Relaxed structures: F-43m CdTe(110) on P-3m1 MgBr2(0001)

5 cells of CdTe(110) on 12 of MgBr2(0001), with [1-1-1] along [11-20]; the film is strained by +1.5% and −0.6% in the plane and −0.2% along its normal. The learned potential PET-MAD placed the film on the substrate, for up to three pairs of terminations. DFT then relaxed up to 6 Å on each side of the interface, with the rest of the substrate held and the rest of the film rigid, and the same atoms of each slab alone.

The interface (72 Br, 50 Cd, 36 Mg and 50 Te atoms), relaxed in r2SCAN+rVV10:
208
Lattice="-11.4709 0 0 3.8236 -13.2454 0 0 0 53.76" pbc="T T F"
Br -5.733 -12.14 6.866
Br -1.91 -12.14 6.866
Br 1.914 -12.14 6.866
Br -7.645 -8.829 6.866
Br -3.821 -8.829 6.866
Br 0.002 -8.829 6.866
Br -9.557 -5.518 6.866
Br -5.733 -5.518 6.866
Br -1.91 -5.518 6.866
Br -7.645 -2.206 6.866
Br -3.821 -2.206 6.866
Br 0.002 -2.206 6.866
Mg -3.823 -13.243 8.369
Mg 0 -13.243 8.369
Mg 3.824 -13.243 8.369
Mg -5.735 -9.932 8.369
Mg -1.912 -9.932 8.369
Mg 1.912 -9.932 8.369
Mg -7.647 -6.62 8.369
Mg -3.823 -6.62 8.369
Mg 0 -6.62 8.369
Mg -9.559 -3.309 8.369
Mg -5.735 -3.309 8.369
Mg -1.912 -3.309 8.369
Br -7.645 -11.037 9.864
Br -3.821 -11.037 9.864
Br 0.003 -11.037 9.864
Br -5.733 -7.725 9.864
Br -1.909 -7.725 9.864
Br 1.914 -7.725 9.864
Br -7.645 -4.414 9.864
Br -3.821 -4.414 9.864
Br 0.003 -4.414 9.864
Br -9.557 -1.103 9.864
Br -5.733 -1.103 9.864
Br -1.909 -1.103 9.864
Br -5.735 -12.142 13.124
Br -1.912 -12.142 13.124
Br 1.912 -12.142 13.124
Br -7.647 -8.83 13.124
Br -3.824 -8.83 13.124
Br 0 -8.83 13.124
Br -9.559 -5.519 13.124
Br -5.735 -5.519 13.124
Br -1.912 -5.519 13.124
Br -7.647 -2.208 13.124
Br -3.824 -2.208 13.124
Br 0 -2.208 13.124
Mg -5.735 -9.934 14.621
Mg -1.912 -9.934 14.621
Mg 1.912 -9.934 14.621
Mg -7.647 -6.623 14.621
Mg -3.824 -6.623 14.621
Mg 0 -6.623 14.621
Mg -9.559 -3.311 14.621
Mg -5.735 -3.311 14.621
Mg -1.912 -3.311 14.621
Mg -7.647 0 14.621
Mg -3.824 0 14.621
Mg 0 0 14.621
Br -7.647 -11.038 16.119
Br -3.824 -11.038 16.119
Br 0 -11.038 16.119
Br -5.735 -7.726 16.119
Br -1.912 -7.726 16.119
Br 1.912 -7.726 16.119
Br -7.647 -4.415 16.119
Br -3.824 -4.415 16.119
Br 0 -4.415 16.119
Br -9.559 -1.104 16.119
Br -5.735 -1.104 16.119
Br -1.912 -1.104 16.119
Br -5.727 -12.133 19.309
Br -7.677 -8.83 19.323
Br -9.57 -5.518 19.328
Br -7.638 -2.205 19.339
Br -0.036 -2.206 19.334
Br -1.908 -12.129 19.389
Br 1.879 -12.14 19.362
Br -3.801 -8.818 19.365
Br -0.021 -8.82 19.382
Br -5.729 -5.504 19.354
Br -1.927 -5.514 19.388
Br -3.828 -2.199 19.392
Mg -3.836 -13.235 20.842
Mg 3.812 -13.242 20.807
Mg -5.738 -9.937 20.801
Mg -7.667 -6.615 20.818
Mg -9.557 -3.297 20.808
Mg -0.01 -13.239 20.905
Mg -1.919 -9.925 20.906
Mg 1.906 -9.922 20.863
Mg -3.835 -6.612 20.884
Mg -0.002 -6.615 20.871
Mg -5.743 -3.316 20.875
Mg -1.925 -3.302 20.892
Br -7.631 -11.048 22.306
Br -5.779 -7.744 22.29
Br 0.034 -4.389 22.321
Br -9.584 -1.084 22.292
Br -3.847 -11.034 22.374
Br 0.012 -11.019 22.386
Br -1.921 -7.71 22.412
Br 1.911 -7.708 22.363
Br -7.666 -4.417 22.352
Br -3.837 -4.412 22.405
Br -5.769 -1.115 22.369
Br -1.908 -1.089 22.396
Te -1.085 -12.723 25.828
Te 2.729 -10.06 25.825
Te -8.708 -2.164 25.839
Te -4.888 -7.416 25.867
Te -1.104 -4.78 25.855
Cd 1.573 -12.469 26.575
Cd -6.083 -9.816 26.581
Cd -2.239 -7.185 26.621
Cd -9.913 -4.545 26.589
Cd -6.055 -1.885 26.584
Cd -1.941 -11.573 28.236
Cd 1.893 -8.92 28.24
Cd -9.571 -0.976 28.227
Te -4.795 -11.545 28.336
Te -8.614 -6.253 28.35
Cd -5.763 -6.255 28.255
Cd -1.933 -3.604 28.253
Te -0.959 -0.939 28.337
Te -0.956 -8.912 28.361
Te -4.782 -3.596 28.354
Te -0.994 -12.84 30.612
Cd 1.84 -12.844 30.613
Cd -5.807 -10.195 30.613
Te 2.83 -10.191 30.612
Te -4.817 -7.542 30.612
Cd -1.984 -7.546 30.613
Cd -9.631 -4.897 30.613
Te -0.994 -4.893 30.612
Te -8.641 -2.244 30.612
Cd -5.807 -2.248 30.613
Te -4.817 -11.515 32.914
Cd -1.984 -11.52 32.916
Te -0.994 -8.866 32.914
Cd 1.84 -8.871 32.916
Te -8.641 -6.217 32.914
Cd -5.807 -6.222 32.916
Te -4.817 -3.568 32.914
Cd -1.984 -3.573 32.916
Cd -9.631 -0.923 32.916
Te -0.994 -0.919 32.914
Te -0.994 -12.84 35.216
Cd 1.84 -12.844 35.218
Cd -5.807 -10.195 35.218
Te 2.83 -10.191 35.216
Te -4.817 -7.542 35.216
Cd -1.984 -7.546 35.218
Cd -9.631 -4.897 35.218
Te -0.994 -4.893 35.216
Te -8.641 -2.244 35.216
Cd -5.807 -2.248 35.218
Te -4.817 -11.515 37.519
Cd -1.984 -11.52 37.52
Te -0.994 -8.866 37.519
Cd 1.84 -8.871 37.52
Te -8.641 -6.217 37.519
Cd -5.807 -6.222 37.52
Te -4.817 -3.568 37.519
Cd -1.984 -3.573 37.52
Cd -9.631 -0.923 37.52
Te -0.994 -0.919 37.519
Te -0.994 -12.84 39.821
Cd 1.84 -12.844 39.822
Cd -5.807 -10.195 39.822
Te 2.83 -10.191 39.821
Te -4.817 -7.542 39.821
Cd -1.984 -7.546 39.822
Cd -9.631 -4.897 39.822
Te -0.994 -4.893 39.821
Te -8.641 -2.244 39.821
Cd -5.807 -2.248 39.822
Te -4.817 -11.515 42.123
Cd -1.984 -11.52 42.124
Te -0.994 -8.866 42.123
Cd 1.84 -8.871 42.124
Te -8.641 -6.217 42.123
Cd -5.807 -6.222 42.124
Te -4.817 -3.568 42.123
Cd -1.984 -3.573 42.124
Cd -9.631 -0.923 42.124
Te -0.994 -0.919 42.123
Te -0.965 -12.876 44.383
Te 2.859 -10.227 44.383
Te -4.788 -7.578 44.383
Te -0.965 -4.929 44.383
Te -8.612 -2.279 44.383
Cd 1.882 -12.889 44.499
Cd -5.765 -10.24 44.499
Cd -1.942 -7.591 44.499
Cd -9.589 -4.942 44.499
Cd -5.765 -2.293 44.499
Cd -2.27 -11.14 46.115
Cd 1.554 -8.491 46.115
Cd -6.093 -5.842 46.115
Cd -2.27 -3.193 46.115
Cd -9.917 -0.544 46.115
Te -4.917 -11.397 46.91
Te -1.094 -8.748 46.91
Te -8.741 -6.099 46.91
Te -4.917 -3.45 46.91
Te -1.094 -0.801 46.91

The strained slab of F-43m CdTe(110) alone (50 Cd and 50 Te atoms), relaxed in r2SCAN+rVV10:
100
Lattice="-11.4709 0 0 3.8236 -13.2454 0 0 0 34.56" pbc="T T F"
Te -1.081 -12.715 6.74
Te 2.742 -10.064 6.739
Te -4.905 -7.416 6.74
Te -1.082 -4.767 6.74
Te -8.729 -2.119 6.74
Cd 1.566 -12.454 7.535
Cd -6.082 -9.806 7.536
Cd -2.258 -7.157 7.536
Cd -9.906 -4.508 7.535
Cd -6.082 -1.859 7.536
Cd -1.931 -11.556 9.148
Cd 1.893 -8.906 9.148
Cd -5.755 -6.258 9.149
Cd -1.931 -3.608 9.149
Cd -9.579 -0.959 9.148
Te -4.781 -11.544 9.267
Te -0.957 -8.896 9.267
Te -8.604 -6.245 9.267
Te -4.781 -3.597 9.268
Te -0.957 -0.947 9.266
Te -0.986 -12.834 11.523
Cd 1.848 -12.839 11.524
Cd -5.8 -10.19 11.524
Te 2.838 -10.185 11.523
Te -4.81 -7.536 11.523
Cd -1.976 -7.54 11.524
Cd -9.623 -4.891 11.524
Te -0.986 -4.887 11.523
Te -8.633 -2.238 11.523
Cd -5.8 -2.242 11.524
Te -4.81 -11.51 13.825
Cd -1.976 -11.514 13.827
Te -0.986 -8.861 13.825
Cd 1.848 -8.865 13.827
Te -8.633 -6.211 13.825
Cd -5.8 -6.216 13.827
Te -4.81 -3.562 13.825
Cd -1.976 -3.567 13.827
Cd -9.623 -0.918 13.827
Te -0.986 -0.913 13.825
Te -0.986 -12.834 16.127
Cd 1.848 -12.839 16.129
Cd -5.8 -10.19 16.129
Te 2.838 -10.185 16.127
Te -4.81 -7.536 16.127
Cd -1.976 -7.54 16.129
Cd -9.623 -4.891 16.129
Te -0.986 -4.887 16.127
Te -8.633 -2.238 16.127
Cd -5.8 -2.242 16.129
Te -4.81 -11.51 18.43
Cd -1.976 -11.514 18.431
Te -0.986 -8.861 18.43
Cd 1.848 -8.865 18.431
Te -8.633 -6.211 18.43
Cd -5.8 -6.216 18.431
Te -4.81 -3.562 18.43
Cd -1.976 -3.567 18.431
Cd -9.623 -0.918 18.431
Te -0.986 -0.913 18.43
Te -0.986 -12.834 20.732
Cd 1.848 -12.839 20.733
Cd -5.8 -10.19 20.733
Te 2.838 -10.185 20.732
Te -4.81 -7.536 20.732
Cd -1.976 -7.54 20.733
Cd -9.623 -4.891 20.733
Te -0.986 -4.887 20.732
Te -8.633 -2.238 20.732
Cd -5.8 -2.242 20.733
Te -4.81 -11.51 23.034
Cd -1.976 -11.514 23.035
Te -0.986 -8.861 23.034
Cd 1.848 -8.865 23.035
Te -8.633 -6.211 23.034
Cd -5.8 -6.216 23.035
Te -4.81 -3.562 23.034
Cd -1.976 -3.567 23.035
Cd -9.623 -0.918 23.035
Te -0.986 -0.913 23.034
Te -0.957 -12.87 25.294
Te 2.867 -10.221 25.294
Te -4.781 -7.572 25.294
Te -0.957 -4.923 25.294
Te -8.604 -2.274 25.294
Cd 1.89 -12.884 25.41
Cd -5.758 -10.234 25.41
Cd -1.934 -7.585 25.41
Cd -9.581 -4.936 25.41
Cd -5.758 -2.287 25.41
Cd -2.262 -11.134 27.026
Cd 1.562 -8.485 27.026
Cd -6.086 -5.836 27.026
Cd -2.262 -3.187 27.026
Cd -9.909 -0.538 27.026
Te -4.909 -11.392 27.821
Te -1.086 -8.742 27.821
Te -8.733 -6.093 27.821
Te -4.91 -3.444 27.821
Te -1.086 -0.795 27.821
